Relaxed structures from a DFT study of the etch step (*O)3SiF + CF4(g) → (*O)2SiF2 + *OCF3 (CF4 breaking the Si-O back bond) on α-cristobalite SiO2(101) with 4.9 F per nm²

They can include metastable forms, forms that only their symmetry keeps from distorting, and reference structures, such as a clean host or a free molecule. Many lattices were held, and may come from another functional. Learned potentials proposed many of the starting structures, and made any amorphous part.

A slab (1 C, 12 F, 8 H, 56 O and 32 Si atoms), relaxed in r2SCAN+rVV10 with the first 40 atoms held:
109
Lattice="12.8567 0 0 -2.0524 12.6918 0 0 0 22.5" pbc="T T F"
H 7.08 2.814 6
H 3.353 5.987 6
H -0.375 9.16 6
H 8.755 12.333 6
H 1.73 0.184 6.474
H 10.859 3.357 6.474
H 7.132 6.53 6.474
H 3.405 9.703 6.474
O 5.86 1.102 7.332
O 2.133 4.275 7.332
O 11.262 7.448 7.332
O 7.535 10.621 7.332
Si 6.589 2.542 7.355
Si 2.862 5.715 7.355
Si -0.866 8.888 7.355
Si 8.264 12.061 7.355
Si 2.254 0.295 7.843
O 9.267 0.518 7.774
Si 11.383 3.467 7.843
O 5.539 3.691 7.774
Si 7.656 6.64 7.843
O 1.812 6.864 7.774
Si 3.929 9.813 7.843
O 10.941 10.037 7.774
O 0 2.816 7.898
O 9.129 5.989 7.898
O 5.402 9.162 7.898
O 1.675 12.335 7.898
Si 5.232 0.017 8.345
O 2.383 1.84 8.29
Si 1.505 3.19 8.345
O 11.512 5.013 8.29
Si 10.634 6.363 8.345
O 7.785 8.186 8.29
Si 6.907 9.536 8.345
O 4.058 11.358 8.29
O 7.806 2.577 8.414
O 4.078 5.75 8.414
O 0.351 8.923 8.414
O 9.481 12.096 8.414
Si 9.104 1.719 8.845
Si 5.376 4.892 8.846
Si 1.649 8.065 8.845
Si 10.779 11.238 8.846
O 10.408 2.674 8.868
O 6.682 5.846 8.868
O 2.954 9.02 8.868
O -0.773 12.193 8.867
O 5.264 0.649 9.832
O 1.538 3.822 9.833
O 10.667 6.993 9.833
O 6.938 10.166 9.833
O 8.902 1.121 10.33
O 5.171 4.298 10.331
O 1.445 7.47 10.331
O 10.578 10.645 10.332
Si 4.717 0.368 11.323
O 0.258 2.1 11.317
Si 0.991 3.54 11.324
O 9.388 5.271 11.32
Si 10.119 6.712 11.324
O 5.656 8.442 11.315
Si 6.388 9.882 11.323
O 1.93 11.62 11.316
O 3.667 1.519 11.739
O -0.059 4.691 11.74
O 9.069 7.864 11.737
O 5.332 11.028 11.739
Si 9.521 1.267 11.817
Si 5.792 4.445 11.818
Si 2.064 7.618 11.818
Si -1.663 10.792 11.821
O 10.996 0.613 11.873
O 7.265 3.788 11.864
O 3.535 6.957 11.873
O -0.191 10.132 11.879
O 9.659 2.819 12.241
O 5.936 5.996 12.244
O 2.209 9.17 12.24
O -1.516 12.344 12.245
Si 12.5 0.988 12.306
Si 8.768 4.155 12.304
Si 5.041 7.33 12.304
Si 1.317 10.506 12.304
O 5.937 0.411 12.379
O 2.209 3.583 12.383
O 11.338 6.758 12.381
O 7.606 9.928 12.381
O 8.552 0.472 12.826
Si 3.51 2.729 12.798
O 4.817 3.665 12.834
Si -0.219 5.903 12.796
O 1.087 6.84 12.835
Si 8.908 9.075 12.795
O 10.213 10.014 12.833
Si 5.182 12.244 12.793
F 12.524 1.558 13.772
F 8.793 4.727 13.771
F 5.063 7.9 13.77
F 1.347 11.075 13.77
F 3.299 2.147 14.238
F -0.431 5.321 14.237
F 8.698 8.491 14.235
F 4.971 11.671 14.238
F 7.214 2.384 14.663
F 9.278 2.233 15.307
C 8.02 2.26 15.722
F 7.735 1.134 16.352
F 7.837 3.287 16.529

A slab (1 C, 12 F, 8 H, 56 O and 32 Si atoms), relaxed in r2SCAN+rVV10 with the first 40 atoms held:
109
Lattice="12.8567 0 0 -2.0524 12.6918 0 0 0 22.5" pbc="T T F"
H 7.08 2.814 6
H 3.353 5.987 6
H -0.375 9.16 6
H 8.755 12.333 6
H 1.73 0.184 6.474
H 10.859 3.357 6.474
H 7.132 6.53 6.474
H 3.405 9.703 6.474
O 5.86 1.102 7.332
O 2.133 4.275 7.332
O 11.262 7.448 7.332
O 7.535 10.621 7.332
Si 6.589 2.542 7.355
Si 2.862 5.715 7.355
Si -0.866 8.888 7.355
Si 8.264 12.061 7.355
Si 2.254 0.295 7.843
O 9.267 0.518 7.774
Si 11.383 3.467 7.843
O 5.539 3.691 7.774
Si 7.656 6.64 7.843
O 1.812 6.864 7.774
Si 3.929 9.813 7.843
O 10.941 10.037 7.774
O 0 2.816 7.898
O 9.129 5.989 7.898
O 5.402 9.162 7.898
O 1.675 12.335 7.898
Si 5.232 0.017 8.345
O 2.383 1.84 8.29
Si 1.505 3.19 8.345
O 11.512 5.013 8.29
Si 10.634 6.363 8.345
O 7.785 8.186 8.29
Si 6.907 9.536 8.345
O 4.058 11.358 8.29
O 7.806 2.577 8.414
O 4.078 5.75 8.414
O 0.351 8.923 8.414
O 9.481 12.096 8.414
Si 9.104 1.719 8.845
Si 5.376 4.892 8.845
Si 1.649 8.065 8.846
Si 10.779 11.238 8.846
O 10.409 2.674 8.868
O 6.682 5.846 8.868
O 2.954 9.02 8.867
O -0.773 12.193 8.867
O 5.263 0.647 9.833
O 1.54 3.818 9.834
O 10.667 6.991 9.834
O 6.935 10.166 9.834
O 8.9 1.125 10.33
O 5.168 4.299 10.329
O 1.447 7.47 10.331
O 10.577 10.642 10.331
Si 4.712 0.369 11.324
O 0.246 2.106 11.318
Si 0.987 3.542 11.325
O 9.383 5.273 11.322
Si 10.116 6.713 11.325
O 5.645 8.447 11.313
Si 6.382 9.885 11.323
O 1.919 11.624 11.318
O 3.664 1.523 11.736
O -0.059 4.7 11.733
O 9.067 7.868 11.734
O 5.33 11.033 11.741
Si 9.516 1.27 11.82
Si 5.789 4.449 11.814
Si 2.062 7.622 11.82
Si -1.667 10.793 11.82
O 10.989 0.614 11.877
O 7.26 3.791 11.862
O 3.531 6.957 11.884
O -0.196 10.131 11.884
O 9.655 2.822 12.247
O 5.936 6.001 12.238
O 2.208 9.175 12.237
O -1.519 12.347 12.238
Si 12.495 0.989 12.305
Si 8.763 4.158 12.304
Si 5.039 7.333 12.306
Si 1.311 10.508 12.307
O 5.93 0.41 12.382
O 2.199 3.579 12.39
O 11.332 6.758 12.385
O 7.598 9.924 12.383
O 8.544 0.478 12.827
Si 3.507 2.731 12.796
O 4.808 3.674 12.827
Si -0.221 5.906 12.795
O 1.081 6.848 12.836
Si 8.904 9.076 12.794
O 10.206 10.019 12.832
Si 5.177 12.247 12.798
F 12.525 1.554 13.774
F 8.786 4.729 13.772
F 5.073 7.901 13.773
F 1.344 11.074 13.774
F 3.315 2.15 14.24
F -0.428 5.316 14.233
F 8.698 8.489 14.233
F 4.965 11.671 14.241
F 7.118 2.4 14.564
F 6.313 4.222 15.416
C 6.882 3.061 15.701
F 8.025 3.265 16.33
F 6.074 2.342 16.458

A slab (1 C, 12 F, 8 H, 56 O and 32 Si atoms), relaxed in r2SCAN+rVV10 with the first 40 atoms held:
109
Lattice="12.8567 0 0 -2.0524 12.6918 0 0 0 22.5" pbc="T T F"
H 7.08 2.814 6
H 3.353 5.987 6
H -0.375 9.16 6
H 8.755 12.333 6
H 1.73 0.184 6.474
H 10.859 3.357 6.474
H 7.132 6.53 6.474
H 3.405 9.703 6.474
O 5.86 1.102 7.332
O 2.133 4.275 7.332
O 11.262 7.448 7.332
O 7.535 10.621 7.332
Si 6.589 2.542 7.355
Si 2.862 5.715 7.355
Si -0.866 8.888 7.355
Si 8.264 12.061 7.355
Si 2.254 0.295 7.843
O 9.267 0.518 7.774
Si 11.383 3.467 7.843
O 5.539 3.691 7.774
Si 7.656 6.64 7.843
O 1.812 6.864 7.774
Si 3.929 9.813 7.843
O 10.941 10.037 7.774
O 0 2.816 7.898
O 9.129 5.989 7.898
O 5.402 9.162 7.898
O 1.675 12.335 7.898
Si 5.232 0.017 8.345
O 2.383 1.84 8.29
Si 1.505 3.19 8.345
O 11.512 5.013 8.29
Si 10.634 6.363 8.345
O 7.785 8.186 8.29
Si 6.907 9.536 8.345
O 4.058 11.358 8.29
O 7.806 2.577 8.414
O 4.078 5.75 8.414
O 0.351 8.923 8.414
O 9.481 12.096 8.414
Si 9.104 1.719 8.846
Si 5.376 4.891 8.844
Si 1.65 8.065 8.847
Si 10.778 11.238 8.845
O 10.408 2.674 8.868
O 6.681 5.846 8.868
O 2.954 9.021 8.867
O -0.773 12.192 8.867
O 5.265 0.653 9.83
O 1.537 3.82 9.833
O 10.666 6.992 9.834
O 6.938 10.168 9.833
O 8.901 1.126 10.332
O 5.169 4.285 10.324
O 1.457 7.473 10.336
O 10.567 10.645 10.329
Si 4.705 0.383 11.318
O 0.232 2.126 11.328
Si 0.982 3.557 11.325
O 9.361 5.292 11.323
Si 10.108 6.725 11.324
O 5.634 8.467 11.32
Si 6.382 9.899 11.324
O 1.904 11.643 11.307
O 3.663 1.545 11.724
O -0.056 4.724 11.725
O 9.066 7.889 11.726
O 5.338 11.059 11.732
Si 9.512 1.285 11.821
Si 5.787 4.447 11.809
Si 2.059 7.642 11.83
Si -1.675 10.805 11.817
O 10.981 0.62 11.89
O 7.256 3.781 11.878
O 3.529 6.979 11.917
O -0.206 10.14 11.875
O 9.663 2.84 12.233
O 5.94 6.005 12.201
O 2.2 9.2 12.232
O -1.523 12.36 12.226
Si 12.488 1 12.31
Si 8.759 4.168 12.306
Si 5.048 7.338 12.307
Si 1.297 10.529 12.299
O 5.917 0.42 12.382
O 2.196 3.598 12.386
O 11.32 6.766 12.388
O 7.594 9.937 12.388
O 8.525 0.518 12.837
Si 3.502 2.746 12.793
O 4.804 3.689 12.834
Si -0.225 5.923 12.795
O 1.069 6.876 12.841
Si 8.902 9.089 12.795
O 10.2 10.038 12.836
Si 5.171 12.266 12.793
F 12.524 1.553 13.782
F 8.783 4.727 13.777
F 5.132 7.873 13.783
F 1.313 11.112 13.76
F 3.296 2.152 14.229
F -0.429 5.324 14.229
F 8.697 8.495 14.231
F 4.959 11.682 14.234
F 3.126 9.379 15.092
F 5.01 9.5 16.157
C 3.698 9.432 16.291
F 3.26 10.5 16.938
F 3.379 8.339 16.971

A slab (1 C, 12 F, 8 H, 56 O and 32 Si atoms), relaxed in r2SCAN+rVV10 with the first 40 atoms held:
109
Lattice="12.8567 0 0 -2.0524 12.6918 0 0 0 22.5" pbc="T T F"
H 7.08 2.814 6
H 3.353 5.987 6
H -0.375 9.16 6
H 8.755 12.333 6
H 1.73 0.184 6.474
H 10.859 3.357 6.474
H 7.132 6.53 6.474
H 3.405 9.703 6.474
O 5.86 1.102 7.332
O 2.133 4.275 7.332
O 11.262 7.448 7.332
O 7.535 10.621 7.332
Si 6.589 2.542 7.355
Si 2.862 5.715 7.355
Si -0.866 8.888 7.355
Si 8.264 12.061 7.355
Si 2.254 0.295 7.843
O 9.267 0.518 7.774
Si 11.383 3.467 7.843
O 5.539 3.691 7.774
Si 7.656 6.64 7.843
O 1.812 6.864 7.774
Si 3.929 9.813 7.843
O 10.941 10.037 7.774
O 0 2.816 7.898
O 9.129 5.989 7.898
O 5.402 9.162 7.898
O 1.675 12.335 7.898
Si 5.232 0.017 8.345
O 2.383 1.84 8.29
Si 1.505 3.19 8.345
O 11.512 5.013 8.29
Si 10.634 6.363 8.345
O 7.785 8.186 8.29
Si 6.907 9.536 8.345
O 4.058 11.358 8.29
O 7.806 2.577 8.414
O 4.078 5.75 8.414
O 0.351 8.923 8.414
O 9.481 12.096 8.414
Si 9.104 1.719 8.846
Si 5.376 4.892 8.845
Si 1.65 8.065 8.847
Si 10.778 11.238 8.845
O 10.408 2.674 8.868
O 6.681 5.846 8.868
O 2.954 9.02 8.867
O -0.773 12.192 8.867
O 5.266 0.65 9.832
O 1.536 3.818 9.834
O 10.664 6.991 9.835
O 6.941 10.168 9.832
O 8.898 1.126 10.331
O 5.168 4.294 10.328
O 1.454 7.469 10.333
O 10.568 10.644 10.329
Si 4.695 0.377 11.316
O 0.217 2.122 11.319
Si 0.972 3.551 11.322
O 9.354 5.286 11.315
Si 10.101 6.72 11.322
O 5.625 8.46 11.301
Si 6.374 9.892 11.317
O 1.886 11.641 11.297
O 3.658 1.544 11.719
O -0.064 4.721 11.722
O 9.057 7.883 11.724
O 5.329 11.054 11.717
Si 9.499 1.281 11.825
Si 5.776 4.454 11.818
Si 2.051 7.64 11.828
Si -1.684 10.804 11.821
O 10.969 0.618 11.901
O 7.244 3.788 11.891
O 3.52 6.977 11.922
O -0.216 10.137 11.892
O 9.647 2.836 12.239
O 5.927 6.01 12.223
O 2.194 9.199 12.223
O -1.534 12.359 12.23
Si 12.478 1 12.31
Si 8.751 4.169 12.308
Si 5.038 7.346 12.308
Si 1.292 10.526 12.298
O 5.9 0.402 12.39
O 2.181 3.585 12.391
O 11.309 6.758 12.391
O 7.578 9.926 12.39
O 8.508 0.511 12.833
Si 3.491 2.74 12.793
O 4.788 3.69 12.834
Si -0.234 5.918 12.794
O 1.057 6.875 12.838
Si 8.89 9.083 12.794
O 10.184 10.037 12.834
Si 5.16 12.25 12.789
F 12.523 1.563 13.778
F 8.788 4.739 13.774
F 5.122 7.915 13.772
F 1.33 11.11 13.759
F 3.292 2.14 14.227
F -0.433 5.317 14.228
F 8.691 8.486 14.229
F 4.958 11.644 14.222
F 2.834 9.021 15.149
F 4.608 9.447 16.314
C 3.292 9.56 16.276
F 2.947 10.835 16.324
F 2.762 8.917 17.308

A slab (1 C, 12 F, 8 H, 56 O and 32 Si atoms), relaxed in r2SCAN+rVV10 with the first 40 atoms held:
109
Lattice="12.8567 0 0 -2.0524 12.6918 0 0 0 22.5" pbc="T T F"
H 7.08 2.814 6
H 3.353 5.987 6
H -0.375 9.16 6
H 8.755 12.333 6
H 1.73 0.184 6.474
H 10.859 3.357 6.474
H 7.132 6.53 6.474
H 3.405 9.703 6.474
O 5.86 1.102 7.332
O 2.133 4.275 7.332
O 11.262 7.448 7.332
O 7.535 10.621 7.332
Si 6.589 2.542 7.355
Si 2.862 5.715 7.355
Si -0.866 8.888 7.355
Si 8.264 12.061 7.355
Si 2.254 0.295 7.843
O 9.267 0.518 7.774
Si 11.383 3.467 7.843
O 5.539 3.691 7.774
Si 7.656 6.64 7.843
O 1.812 6.864 7.774
Si 3.929 9.813 7.843
O 10.941 10.037 7.774
O 0 2.816 7.898
O 9.129 5.989 7.898
O 5.402 9.162 7.898
O 1.675 12.335 7.898
Si 5.232 0.017 8.345
O 2.383 1.84 8.29
Si 1.505 3.19 8.345
O 11.512 5.013 8.29
Si 10.634 6.363 8.345
O 7.785 8.186 8.29
Si 6.907 9.536 8.345
O 4.058 11.358 8.29
O 7.806 2.577 8.414
O 4.078 5.75 8.414
O 0.351 8.923 8.414
O 9.481 12.096 8.414
Si 9.104 1.719 8.846
Si 5.377 4.892 8.845
Si 1.649 8.065 8.845
Si 10.779 11.238 8.846
O 10.409 2.673 8.867
O 6.681 5.848 8.867
O 2.954 9.02 8.867
O -0.773 12.192 8.868
O 5.263 0.643 9.836
O 1.534 3.817 9.835
O 10.669 6.999 9.831
O 6.935 10.165 9.834
O 8.898 1.124 10.33
O 5.178 4.296 10.33
O 1.443 7.472 10.331
O 10.57 10.644 10.331
Si 4.696 0.374 11.322
O 0.217 2.112 11.31
Si 0.966 3.545 11.32
O 9.349 5.289 11.289
Si 10.097 6.722 11.314
O 5.609 8.472 11.316
Si 6.368 9.9 11.321
O 1.893 11.634 11.316
O 3.652 1.539 11.719
O -0.077 4.709 11.72
O 9.053 7.883 11.717
O 5.334 11.071 11.721
Si 9.501 1.288 11.823
Si 5.777 4.462 11.824
Si 2.043 7.63 11.825
Si -1.684 10.8 11.824
O 10.967 0.617 11.904
O 7.248 3.805 11.911
O 3.511 6.966 11.905
O -0.215 10.137 11.898
O 9.656 2.845 12.223
O 5.92 6.02 12.225
O 2.19 9.185 12.239
O -1.538 12.355 12.237
Si 12.477 0.997 12.309
Si 8.763 4.179 12.299
Si 5.021 7.349 12.309
Si 1.294 10.518 12.31
O 5.899 0.412 12.397
O 2.171 3.579 12.392
O 11.3 6.751 12.389
O 7.577 9.928 12.389
O 8.507 0.532 12.837
Si 3.486 2.739 12.788
O 4.779 3.694 12.826
Si -0.244 5.908 12.791
O 1.05 6.861 12.833
Si 8.886 9.08 12.79
O 10.184 10.028 12.834
Si 5.164 12.266 12.796
F 12.527 1.57 13.773
F 8.851 4.763 13.759
F 5.072 7.911 13.778
F 1.335 11.087 13.776
F 3.295 2.143 14.226
F -0.443 5.309 14.226
F 8.68 8.476 14.222
F 4.974 11.661 14.23
F 6.948 2.742 14.773
F 6.346 4.8 15.102
C 6.549 3.626 15.688
F 5.423 3.207 16.235
F 7.483 3.748 16.613

A slab (1 C, 12 F, 8 H, 56 O and 32 Si atoms), relaxed in r2SCAN+rVV10 with the first 40 atoms held:
109
Lattice="12.8567 0 0 -2.0524 12.6918 0 0 0 22.5" pbc="T T F"
H 7.08 2.814 6
H 3.353 5.987 6
H -0.375 9.16 6
H 8.755 12.333 6
H 1.73 0.184 6.474
H 10.859 3.357 6.474
H 7.132 6.53 6.474
H 3.405 9.703 6.474
O 5.86 1.102 7.332
O 2.133 4.275 7.332
O 11.262 7.448 7.332
O 7.535 10.621 7.332
Si 6.589 2.542 7.355
Si 2.862 5.715 7.355
Si -0.866 8.888 7.355
Si 8.264 12.061 7.355
Si 2.254 0.295 7.843
O 9.267 0.518 7.774
Si 11.383 3.467 7.843
O 5.539 3.691 7.774
Si 7.656 6.64 7.843
O 1.812 6.864 7.774
Si 3.929 9.813 7.843
O 10.941 10.037 7.774
O 0 2.816 7.898
O 9.129 5.989 7.898
O 5.402 9.162 7.898
O 1.675 12.335 7.898
Si 5.232 0.017 8.345
O 2.383 1.84 8.29
Si 1.505 3.19 8.345
O 11.512 5.013 8.29
Si 10.634 6.363 8.345
O 7.785 8.186 8.29
Si 6.907 9.536 8.345
O 4.058 11.358 8.29
O 7.806 2.577 8.414
O 4.078 5.75 8.414
O 0.351 8.923 8.414
O 9.481 12.096 8.414
Si 5.374 4.892 8.845
Si 1.646 8.058 8.845
Si 10.772 11.237 8.842
Si 9.101 1.712 8.851
O 10.408 2.663 8.858
O 6.679 5.846 8.864
O 2.95 9.02 8.869
O -0.773 12.185 8.867
O 1.584 3.894 9.797
O 10.73 7.052 9.803
O 6.937 10.163 9.839
O 5.251 0.599 9.863
O 5.177 4.293 10.331
O 1.446 7.403 10.304
O 10.488 10.668 10.324
O 8.941 1.122 10.362
O 9.154 5.566 11.198
Si 4.646 0.347 11.342
O 0.434 2.131 11.257
Si 1.071 3.61 11.295
Si 10.114 6.857 11.275
Si 6.391 9.909 11.334
O 1.788 11.635 11.34
O 5.635 8.479 11.35
Si 9.71 1.544 11.718
O 3.669 1.57 11.724
O -0.053 4.685 11.716
O 9.194 8.112 11.664
O 5.374 11.093 11.739
O 11.128 0.796 11.838
O 9.863 3.148 11.772
O 7.303 3.812 11.841
Si 5.821 4.456 11.807
Si 2.022 7.592 11.803
O -0.295 10.049 11.764
Si -1.702 10.83 11.785
O 3.514 6.981 11.907
Si 8.805 4.311 12.128
O -1.417 12.376 12.141
O 5.932 6.015 12.215
O 2.085 9.153 12.161
Si 12.664 1.049 12.259
O 2.289 3.702 12.349
Si 5.028 7.342 12.318
Si 1.177 10.467 12.274
O 11.282 6.707 12.373
O 7.574 9.976 12.425
O 5.812 0.274 12.477
Si 3.54 2.781 12.787
O 4.883 3.661 12.846
Si -0.256 5.878 12.785
O 1.044 6.823 12.825
Si 8.925 9.202 12.816
O 10.165 10.221 12.9
O 8.811 1.105 13.026
Si 4.58 11.684 13.002
F 3.588 10.593 13.549
F 8.95 4.726 13.638
F -0.079 1.591 13.729
F 1.026 10.993 13.748
F 5.08 7.877 13.797
F 3.276 2.2 14.218
F -0.469 5.283 14.218
F 8.748 8.509 14.21
C 9.282 1.26 14.294
F 5.464 11.951 14.257
F 10.181 2.264 14.366
F 9.903 0.158 14.72
F 8.288 1.557 15.116

A slab (1 C, 12 F, 8 H, 56 O and 32 Si atoms), relaxed in r2SCAN+rVV10 with the first 40 atoms held:
109
Lattice="12.8567 0 0 -2.0524 12.6918 0 0 0 22.5" pbc="T T F"
H 7.08 2.814 6
H 3.353 5.987 6
H -0.375 9.16 6
H 8.755 12.333 6
H 1.73 0.184 6.474
H 10.859 3.357 6.474
H 7.132 6.53 6.474
H 3.405 9.703 6.474
O 5.86 1.102 7.332
O 2.133 4.275 7.332
O 11.262 7.448 7.332
O 7.535 10.621 7.332
Si 6.589 2.542 7.355
Si 2.862 5.715 7.355
Si -0.866 8.888 7.355
Si 8.264 12.061 7.355
Si 2.254 0.294 7.843
O 9.266 0.518 7.774
Si 11.383 3.467 7.843
O 5.539 3.691 7.774
Si 7.656 6.64 7.843
O 1.812 6.864 7.774
Si 3.929 9.813 7.843
O 10.942 10.037 7.774
O 0 2.816 7.898
O 9.129 5.989 7.898
O 5.402 9.162 7.898
O 1.675 12.335 7.898
Si 5.232 0.017 8.345
O 2.383 1.84 8.29
Si 1.505 3.19 8.345
O 11.512 5.013 8.29
Si 10.634 6.363 8.345
O 7.785 8.186 8.29
Si 6.907 9.536 8.345
O 4.058 11.358 8.29
O 7.806 2.577 8.414
O 4.078 5.75 8.414
O 0.351 8.923 8.414
O 9.48 12.096 8.414
Si 5.374 4.892 8.846
Si 1.646 8.058 8.845
Si 10.772 11.237 8.843
Si 9.101 1.712 8.852
O 10.409 2.663 8.858
O 6.679 5.846 8.865
O 2.95 9.019 8.869
O -0.773 12.185 8.867
O 1.584 3.894 9.797
O 10.73 7.052 9.803
O 6.939 10.162 9.839
O 5.251 0.6 9.863
O 5.175 4.294 10.331
O 1.445 7.401 10.304
O 10.488 10.671 10.325
O 8.94 1.124 10.364
O 9.148 5.575 11.203
Si 4.638 0.35 11.339
O 0.43 2.14 11.264
Si 1.07 3.617 11.296
Si 10.112 6.863 11.275
O 5.622 8.489 11.35
Si 6.389 9.914 11.334
O 1.772 11.643 11.329
O 3.667 1.579 11.72
Si 9.708 1.55 11.719
O -0.05 4.696 11.712
O 9.199 8.123 11.659
O 5.383 11.109 11.735
O 11.126 0.802 11.84
O 9.86 3.155 11.77
O 7.301 3.817 11.841
Si 5.818 4.461 11.807
Si 2.018 7.598 11.803
O -0.304 10.051 11.776
Si -1.708 10.836 11.789
O 3.509 6.987 11.916
Si 8.802 4.317 12.129
O 2.081 9.162 12.148
O -1.419 12.383 12.14
O 5.928 6.021 12.21
Si 12.661 1.055 12.263
O 2.29 3.71 12.349
Si 5.023 7.349 12.32
Si 1.172 10.473 12.269
O 11.278 6.71 12.376
O 7.566 9.971 12.431
O 5.799 0.268 12.479
Si 3.539 2.787 12.786
O 4.882 3.667 12.847
Si -0.258 5.885 12.784
O 1.038 6.835 12.828
Si 8.922 9.205 12.817
O 10.154 10.234 12.903
O 8.808 1.113 13.027
Si 4.581 11.685 12.999
F 3.604 10.576 13.538
F 8.946 4.728 13.641
F -0.083 1.59 13.735
F 1.04 11.003 13.744
F 5.085 7.88 13.799
F 3.273 2.203 14.216
F -0.469 5.284 14.216
F 8.752 8.504 14.207
C 9.278 1.271 14.295
F 5.456 11.963 14.258
F 10.179 2.274 14.366
F 9.896 0.169 14.725
F 8.282 1.572 15.114
